Relaxed structures from a DFT study of one Cs atom on free-standing monolayer 1H-MoS2 with one S vacancy in the upper face

They can include metastable forms and reference structures, such as a clean host or a free molecule. Learned potentials proposed many of the starting structures, and made any amorphous part.

A slab (CsMo27S53, net moment 1 μB), relaxed in r2SCAN+rVV10:
81
Lattice="14.2758 8.2421 0 -14.2758 8.2421 0 0 0 17" pbc="T T F"
S -1.606 2.778 5.518
S 14.261 8.246 5.477
S 11.084 8.255 5.535
S -1.597 13.744 5.541
S 1.603 13.723 5.522
S 1.591 2.733 5.552
S -4.765 2.76 5.589
S 4.752 2.754 5.607
S -9.499 5.501 5.582
S -6.34 5.509 5.603
S -3.18 5.514 5.592
S -0.001 5.514 5.58
S 3.169 5.491 5.605
S 6.333 5.499 5.614
S 9.501 5.503 5.592
S 1.59 8.248 5.6
S 4.756 8.243 5.614
S 7.922 8.249 5.599
S -11.116 8.27 5.553
S -7.938 8.259 5.606
S -4.765 8.26 5.614
S -1.595 8.256 5.599
S -6.355 11 5.615
S -3.18 11.003 5.602
S -0.002 10.996 5.592
S 3.179 10.99 5.596
S 6.348 10.993 5.603
Mo -1.553 0.951 7.021
Mo 0.046 14.689 7.021
Mo 1.509 0.882 7.07
Mo -3.164 3.668 7.131
Mo -0.008 3.65 7.103
Mo -11.113 6.429 7.104
Mo -1.589 6.416 7.148
Mo 11.11 6.441 7.112
Mo -0.001 9.16 7.149
Mo 9.528 9.17 7.134
Mo -1.584 11.933 7.133
Mo 1.592 11.926 7.132
Mo 3.152 3.648 7.151
Mo -6.341 3.674 7.155
Mo 6.332 3.669 7.171
Mo -7.932 6.422 7.155
Mo -4.756 6.422 7.162
Mo 1.581 6.411 7.152
Mo 4.748 6.41 7.17
Mo 7.927 6.421 7.16
Mo -9.544 9.166 7.151
Mo -6.355 9.17 7.171
Mo -3.173 9.176 7.165
Mo 3.17 9.167 7.163
Mo 6.346 9.165 7.165
Mo -4.762 11.923 7.162
Mo 4.759 11.917 7.151
S 11.199 8.276 8.643
S -1.531 13.844 8.634
S -1.543 2.693 8.659
S 1.514 2.67 8.665
S 4.731 2.744 8.717
S -4.741 2.751 8.697
S -9.538 5.52 8.688
S -6.345 5.504 8.714
S -3.163 5.486 8.705
S -0.006 5.469 8.686
S 3.15 5.478 8.715
S 6.341 5.504 8.724
S 9.539 5.528 8.697
S -11.207 8.24 8.665
S -7.958 8.25 8.716
S -1.585 8.245 8.709
S 1.58 8.242 8.711
S 4.755 8.249 8.721
S -4.76 8.254 8.721
S 7.952 8.256 8.711
S -6.349 11.005 8.724
S -3.161 11.025 8.713
S 0.001 11.002 8.681
S 3.166 11.016 8.709
S 6.346 11.004 8.712
S 1.568 13.826 8.655
Cs -0.024 12.821 11.523

A slab (CsMo27S53, net moment 1 μB), relaxed in r2SCAN+rVV10:
81
Lattice="14.2758 8.2421 0 -14.2758 8.2421 0 0 0 17" pbc="T T F"
S -1.603 2.769 5.523
S -11.12 8.248 5.549
S 11.09 8.231 5.532
S -1.589 13.721 5.537
S 1.595 13.702 5.517
S -0.015 16.466 5.475
S 1.588 2.718 5.561
S -6.345 5.494 5.602
S -3.185 5.504 5.592
S 0 5.503 5.586
S 3.175 5.48 5.605
S 6.339 5.483 5.614
S -7.944 8.241 5.605
S -4.771 8.245 5.613
S -1.596 8.248 5.599
S 1.592 8.24 5.6
S 4.763 8.227 5.613
S 7.93 8.231 5.597
S -9.525 10.98 5.607
S -6.357 10.983 5.613
S -3.18 10.987 5.597
S -0.001 10.98 5.588
S 3.18 10.973 5.591
S 6.35 10.975 5.6
S 9.512 10.986 5.587
S -4.766 13.726 5.59
S 4.771 13.723 5.579
Mo -1.553 0.929 7.016
Mo 0.048 14.667 7.025
Mo -0.008 3.639 7.109
Mo -3.169 3.658 7.13
Mo -1.596 6.412 7.145
Mo -12.764 9.089 7.068
Mo -9.55 9.146 7.15
Mo 9.535 9.151 7.131
Mo -1.579 11.914 7.132
Mo 1.588 11.908 7.131
Mo 4.759 11.897 7.146
Mo 3.153 14.646 7.101
Mo -3.151 14.656 7.111
Mo 3.157 3.638 7.15
Mo -7.94 6.404 7.152
Mo -4.763 6.408 7.164
Mo 1.589 6.406 7.15
Mo 4.755 6.396 7.172
Mo 7.936 6.403 7.158
Mo 6.353 9.148 7.162
Mo -6.361 9.153 7.169
Mo -3.178 9.163 7.162
Mo 0 9.157 7.152
Mo 3.176 9.154 7.161
Mo -7.941 11.895 7.17
Mo -4.76 11.904 7.158
Mo 7.933 11.899 7.153
S 11.206 8.248 8.639
S -1.517 13.812 8.641
S 1.529 2.643 8.658
S -1.557 2.671 8.652
S -6.354 5.488 8.712
S -3.168 5.478 8.707
S -0.005 5.48 8.675
S 3.155 5.468 8.717
S 6.35 5.488 8.723
S -11.212 8.208 8.666
S -7.965 8.231 8.714
S -4.766 8.243 8.72
S -1.588 8.242 8.708
S 1.585 8.24 8.71
S 4.762 8.237 8.72
S 7.961 8.238 8.708
S -9.542 10.968 8.715
S -6.347 10.988 8.722
S -3.16 11.01 8.709
S 0.002 11.004 8.694
S 3.165 11.001 8.704
S 6.346 10.987 8.71
S 9.532 10.975 8.694
S -4.726 13.749 8.695
S 4.73 13.74 8.685
S 1.558 13.797 8.661
Cs -0.022 3.643 11.525

A slab (CsMo27S53, net moment 1 μB), relaxed in r2SCAN+rVV10:
81
Lattice="14.2758 8.2421 0 -14.2758 8.2421 0 0 0 17" pbc="T T F"
S -0.013 0.015 5.88
S -1.605 2.802 5.93
S 11.088 8.264 5.948
S -1.594 13.747 5.949
S 1.604 13.727 5.93
S -4.764 2.774 6.006
S 1.594 2.757 5.962
S 4.755 2.768 6.023
S -9.502 5.51 5.996
S -6.342 5.521 6.019
S -3.18 5.53 6.01
S 0.001 5.534 5.997
S 3.174 5.508 6.022
S 6.341 5.512 6.03
S 9.51 5.513 6.007
S -11.111 8.278 5.961
S -7.938 8.272 6.022
S -4.765 8.272 6.03
S -1.591 8.273 6.019
S 1.591 8.265 6.019
S 4.761 8.255 6.03
S 7.929 8.262 6.016
S -6.352 11.011 6.03
S -3.175 11.012 6.016
S 0.001 11.006 6.006
S 3.179 10.999 6.01
S 6.349 11.004 6.018
Mo -1.548 0.969 7.424
Mo 0.047 14.695 7.425
Mo 1.513 0.895 7.467
Mo -3.166 3.684 7.548
Mo -0.006 3.669 7.516
Mo -11.12 6.436 7.515
Mo 11.125 6.446 7.525
Mo 9.534 9.183 7.55
Mo 1.588 11.935 7.548
Mo -6.342 3.686 7.571
Mo 3.157 3.663 7.566
Mo 6.338 3.682 7.587
Mo -7.936 6.434 7.569
Mo -4.759 6.435 7.579
Mo -1.588 6.433 7.565
Mo 1.584 6.428 7.569
Mo 4.754 6.424 7.586
Mo 7.937 6.433 7.575
Mo -9.544 9.178 7.566
Mo -6.355 9.182 7.586
Mo -3.173 9.188 7.581
Mo 0.002 9.183 7.572
Mo 3.174 9.179 7.579
Mo 6.351 9.176 7.58
Mo -4.756 11.933 7.575
Mo -1.575 11.941 7.55
Mo 4.758 11.927 7.565
S -1.541 2.71 9.071
S 1.516 2.682 9.074
S -4.742 2.765 9.113
S 4.736 2.757 9.131
S -9.544 5.529 9.101
S -6.35 5.517 9.129
S -3.164 5.504 9.122
S -0.003 5.488 9.102
S 3.155 5.494 9.131
S 6.35 5.517 9.139
S 9.551 5.537 9.111
S -11.214 8.247 9.074
S -7.96 8.261 9.13
S -4.76 8.268 9.138
S -1.583 8.263 9.128
S 1.584 8.26 9.13
S 4.76 8.262 9.138
S 7.959 8.267 9.126
S 11.211 8.284 9.053
S -6.343 11.016 9.139
S -3.156 11.035 9.126
S 0.004 11.03 9.113
S 3.165 11.026 9.122
S 6.345 11.016 9.128
S -1.515 13.843 9.053
S 1.558 13.829 9.071
Cs 14.233 8.239 11.12

A slab (CsMo27S53, net moment 1 μB), relaxed in r2SCAN+rVV10:
81
Lattice="14.2758 8.2421 0 -14.2758 8.2421 0 0 0 17" pbc="T T F"
Cs -1.616 15.55 5.483
S 0.01 0.006 8.291
S 1.605 2.736 8.348
S -1.598 2.78 8.31
S -11.104 8.264 8.347
S 11.08 8.253 8.339
S -1.587 13.712 8.34
S 1.608 13.711 8.31
S 4.762 2.749 8.402
S -4.763 2.757 8.384
S -9.499 5.493 8.376
S -6.339 5.502 8.397
S -3.174 5.509 8.388
S 0.008 5.511 8.377
S 3.179 5.49 8.4
S 6.343 5.492 8.408
S 9.511 5.491 8.385
S -4.761 8.248 8.408
S -1.586 8.249 8.397
S 1.595 8.244 8.398
S 4.762 8.237 8.408
S 7.925 8.243 8.394
S -7.932 8.25 8.4
S -6.348 10.989 8.408
S -3.174 10.985 8.394
S 0.006 10.981 8.384
S 3.183 10.981 8.388
S 6.35 10.986 8.396
Mo -1.547 0.954 9.816
Mo 0.054 14.669 9.817
Mo 1.533 0.884 9.867
Mo 0.002 3.647 9.897
Mo 3.163 3.647 9.945
Mo -6.339 3.667 9.948
Mo -3.159 3.662 9.924
Mo -11.116 6.42 9.897
Mo -7.931 6.414 9.948
Mo -1.582 6.411 9.943
Mo 1.589 6.408 9.948
Mo 11.126 6.424 9.907
Mo -9.535 9.158 9.945
Mo 0.006 9.161 9.949
Mo 9.528 9.166 9.929
Mo -1.574 11.911 9.929
Mo 1.592 11.917 9.925
Mo 4.761 11.909 9.943
Mo 6.343 3.662 9.964
Mo -4.754 6.413 9.957
Mo 4.758 6.406 9.964
Mo 7.938 6.414 9.952
Mo -6.349 9.16 9.964
Mo -3.169 9.164 9.958
Mo 3.176 9.161 9.957
Mo 6.351 9.158 9.958
Mo -4.752 11.91 9.952
S 11.208 8.265 11.432
S -1.514 13.817 11.432
S -4.737 2.745 11.491
S -1.536 2.69 11.453
S 1.528 2.67 11.461
S 4.742 2.737 11.511
S -9.541 5.511 11.481
S -6.345 5.496 11.508
S -3.158 5.48 11.5
S 0.002 5.466 11.482
S 3.16 5.476 11.511
S 6.353 5.497 11.517
S 9.554 5.516 11.489
S -11.199 8.229 11.461
S -7.953 8.241 11.511
S -4.755 8.244 11.517
S -1.578 8.241 11.506
S 1.587 8.241 11.509
S 4.762 8.244 11.517
S 7.958 8.248 11.505
S -6.338 10.995 11.517
S -3.154 11.011 11.506
S 0.009 11.01 11.492
S 3.167 11.01 11.5
S 6.348 10.997 11.506
S 1.563 13.81 11.454

A slab (CsMo27S53, net moment 1 μB), relaxed in r2SCAN+rVV10:
81
Lattice="14.2758 8.2421 0 -14.2758 8.2421 0 0 0 17" pbc="T T F"
Cs 12.648 9.14 5.479
S 1.599 2.73 8.348
S -1.601 2.794 8.32
S 11.074 8.23 8.338
S -11.11 8.258 8.35
S -1.59 13.722 8.333
S 1.6 13.706 8.318
S 0.004 16.469 8.293
S 4.758 2.745 8.404
S -4.766 2.753 8.383
S -9.506 5.49 8.38
S -6.345 5.501 8.398
S -3.18 5.513 8.391
S 0.006 5.514 8.381
S 3.176 5.489 8.402
S 6.341 5.489 8.412
S -7.938 8.248 8.403
S -4.766 8.25 8.41
S -1.59 8.25 8.4
S 1.592 8.245 8.401
S 4.76 8.234 8.411
S 7.923 8.237 8.397
S -6.353 10.986 8.411
S -3.178 10.986 8.396
S 0.002 10.982 8.387
S 3.179 10.978 8.392
S 6.345 10.983 8.398
S -4.767 13.727 8.391
Mo -1.556 0.948 9.809
Mo 0.046 14.663 9.825
Mo 0.002 3.649 9.901
Mo 3.159 3.644 9.945
Mo -6.343 3.664 9.947
Mo -3.168 3.665 9.927
Mo -1.586 6.411 9.946
Mo -12.747 9.117 9.868
Mo -9.542 9.154 9.948
Mo 9.527 9.161 9.929
Mo -1.578 11.916 9.928
Mo 1.589 11.914 9.93
Mo 4.757 11.905 9.946
Mo -3.15 14.656 9.911
Mo 3.153 14.658 9.902
Mo 6.338 3.658 9.967
Mo -7.938 6.412 9.95
Mo -4.76 6.413 9.958
Mo 1.587 6.408 9.951
Mo 4.755 6.403 9.967
Mo 7.937 6.409 9.956
Mo -6.356 9.158 9.967
Mo -3.173 9.164 9.961
Mo 0.002 9.161 9.952
Mo 3.174 9.159 9.96
Mo 6.349 9.155 9.96
Mo -4.758 11.906 9.956
S -1.542 2.687 11.449
S 11.208 8.26 11.432
S -1.518 13.812 11.44
S -4.742 2.742 11.491
S 1.525 2.665 11.46
S 4.735 2.735 11.513
S -6.35 5.493 11.509
S -3.164 5.481 11.503
S 0 5.466 11.486
S 3.157 5.473 11.512
S 6.349 5.494 11.52
S -11.206 8.225 11.465
S -7.96 8.238 11.513
S -4.76 8.244 11.519
S -1.583 8.241 11.509
S 1.584 8.241 11.512
S 4.76 8.241 11.519
S 7.958 8.245 11.507
S -6.345 10.992 11.521
S -3.156 11.01 11.507
S 0.003 11.009 11.494
S 3.165 11.006 11.505
S 6.346 10.995 11.507
S 4.731 13.75 11.485
S -4.726 13.752 11.495
S 1.559 13.805 11.461

A slab (CsMo27S53, net moment 1 μB), relaxed in r2SCAN+rVV10:
81
Lattice="14.2758 8.2421 0 -14.2758 8.2421 0 0 0 17" pbc="T T F"
Cs 0.006 1.821 5.48
S -1.617 2.787 8.321
S 11.085 8.238 8.324
S -11.113 8.254 8.343
S -1.588 13.721 8.337
S 1.597 13.702 8.317
S -0.014 16.457 8.294
S 1.605 2.736 8.36
S 4.76 2.747 8.404
S -4.77 2.753 8.382
S -6.346 5.501 8.397
S -3.185 5.514 8.389
S 0.001 5.513 8.378
S 3.177 5.49 8.403
S 6.342 5.49 8.41
S -7.939 8.248 8.401
S 1.591 8.244 8.401
S 4.761 8.234 8.409
S 7.927 8.238 8.393
S -4.767 8.252 8.409
S -1.592 8.252 8.4
S -6.351 10.989 8.41
S -3.177 10.989 8.397
S 0 10.982 8.389
S 3.179 10.976 8.391
S 6.347 10.981 8.396
S -4.764 13.731 8.388
S 4.771 13.728 8.376
Mo -1.564 0.944 9.811
Mo 0.05 14.661 9.828
Mo -0.007 3.649 9.9
Mo 3.164 3.647 9.948
Mo -6.345 3.664 9.947
Mo -3.173 3.668 9.926
Mo -7.939 6.411 9.947
Mo -1.59 6.412 9.944
Mo 1.585 6.406 9.95
Mo -12.75 9.105 9.864
Mo -9.545 9.154 9.944
Mo 9.533 9.159 9.924
Mo -1.578 11.917 9.932
Mo 1.589 11.912 9.93
Mo 4.758 11.903 9.944
Mo -3.148 14.664 9.907
Mo 3.153 14.653 9.897
Mo 6.339 3.659 9.966
Mo -4.762 6.415 9.957
Mo 4.756 6.403 9.965
Mo 7.938 6.41 9.953
Mo -6.357 9.16 9.965
Mo -3.175 9.166 9.961
Mo 0.001 9.16 9.952
Mo 3.175 9.157 9.959
Mo 6.352 9.154 9.958
Mo -4.756 11.91 9.955
S -1.549 2.689 11.449
S 11.205 8.26 11.434
S -1.519 13.815 11.441
S -4.744 2.741 11.49
S 1.522 2.66 11.455
S -6.352 5.494 11.508
S -3.167 5.484 11.502
S -0.004 5.465 11.483
S 3.158 5.475 11.513
S 6.351 5.495 11.519
S 9.552 5.514 11.492
S -11.209 8.22 11.461
S -7.962 8.238 11.51
S -4.763 8.246 11.518
S -1.585 8.241 11.509
S 1.584 8.239 11.511
S 4.763 8.241 11.518
S 7.961 8.245 11.503
S -9.538 10.975 11.512
S -6.344 10.994 11.52
S -3.158 11.012 11.508
S 0.003 11.008 11.496
S 3.166 11.004 11.504
S 6.346 10.993 11.507
S 4.73 13.748 11.482
S 1.563 13.801 11.462
